Relaxed surfaces of MgAl2C2 (P-3m1)

Miller indices refer to the conventional cell with roughly a = 3.4 Å, c = 5.8 Å. A slab's termination, or an adsorbate's site, needn't be the most stable one. Unless it was free, the lattice is the bulk crystal's, which may come from another functional.

A (10-11) slab (12 Al, 12 C and 6 Mg atoms), relaxed in r2SCAN:
30
Lattice="3.3731 0 0 1.6866 6.4805 0 0 0 29.0063" pbc="T T F"
Al 1.687 1.446 7.344
C 3.373 0.55 7.786
Mg 3.373 5.047 7.951
C 1.687 3.319 8.166
Al 3.373 2.536 8.86
Al 3.373 0.061 9.748
C 3.373 5.697 10.421
Mg 1.687 3.854 10.627
C 3.373 2.016 10.793
Al 1.687 1.157 11.423
Al 3.373 5.229 12.379
C 1.687 4.374 13.03
Mg 3.373 2.528 13.196
C 1.687 0.691 13.373
Al 1.687 6.324 14.031
Al 1.687 3.9 14.975
C 3.373 3.052 15.633
Mg 1.687 1.216 15.811
C 1.687 5.85 15.976
Al 3.373 4.995 16.627
Al 3.373 2.586 17.583
C 1.687 1.728 18.213
Mg 1.687 6.37 18.38
C 3.373 4.527 18.585
Al 1.687 3.682 19.258
Al 1.687 1.208 20.147
C 3.373 0.424 20.841
Mg 3.373 5.177 21.056
C 1.687 3.193 21.22
Al 3.373 2.297 21.663

A (10-12) slab (24 Al, 24 C and 12 Mg atoms), relaxed in r2SCAN:
60
Lattice="6.7462 0 0 0 8.2217 0 0 0 26.652" pbc="T T F"
Mg 0 0.528 7.299
Al 3.373 2.793 7.443
Al 0 3.126 7.449
C 1.605 1.989 7.607
C 5.141 1.989 7.607
C 3.373 4.343 8.83
C 0 4.455 8.911
Al 1.774 0.737 9.223
Al 4.972 0.737 9.223
Al 1.687 3.394 9.247
Al 5.06 3.394 9.247
Mg 1.748 6.044 9.208
Mg 4.998 6.044 9.208
C 0 7.973 9.502
C 3.373 7.916 9.681
C 1.697 2.264 10.888
C 5.049 2.264 10.888
Al 3.373 1.228 11.234
Al 0 1.279 11.155
Mg 3.373 4.037 11.347
Mg 0 4.106 11.325
Al 0 6.888 11.266
Al 3.373 6.857 11.358
C 1.671 5.863 11.702
C 5.075 5.863 11.702
C 0 0.195 12.843
C 3.373 0.174 12.924
Al 1.67 7.392 13.228
Al 5.076 7.392 13.228
Mg 1.662 1.994 13.326
Mg 5.085 1.994 13.326
Al 1.67 4.818 13.424
Al 5.076 4.818 13.424
C 3.373 3.815 13.728
C 0 3.794 13.809
C 1.671 6.347 14.95
C 5.075 6.347 14.95
Al 3.373 5.354 15.294
Mg 0 8.104 15.327
Mg 3.373 8.173 15.305
Al 3.373 2.76 15.418
Al 0 5.322 15.386
Al 0 2.71 15.497
C 1.697 1.725 15.764
C 5.049 1.725 15.764
C 3.373 4.295 16.971
C 0 4.237 17.15
Al 1.687 0.595 17.405
Al 5.06 0.595 17.405
Al 1.774 3.251 17.429
Al 4.972 3.251 17.429
Mg 1.748 6.167 17.444
Mg 4.998 6.167 17.444
C 0 7.755 17.741
C 3.373 7.868 17.822
C 1.605 2 19.045
C 5.141 2 19.045
Al 0 0.862 19.203
Al 3.373 1.195 19.209
Mg 0 3.461 19.353
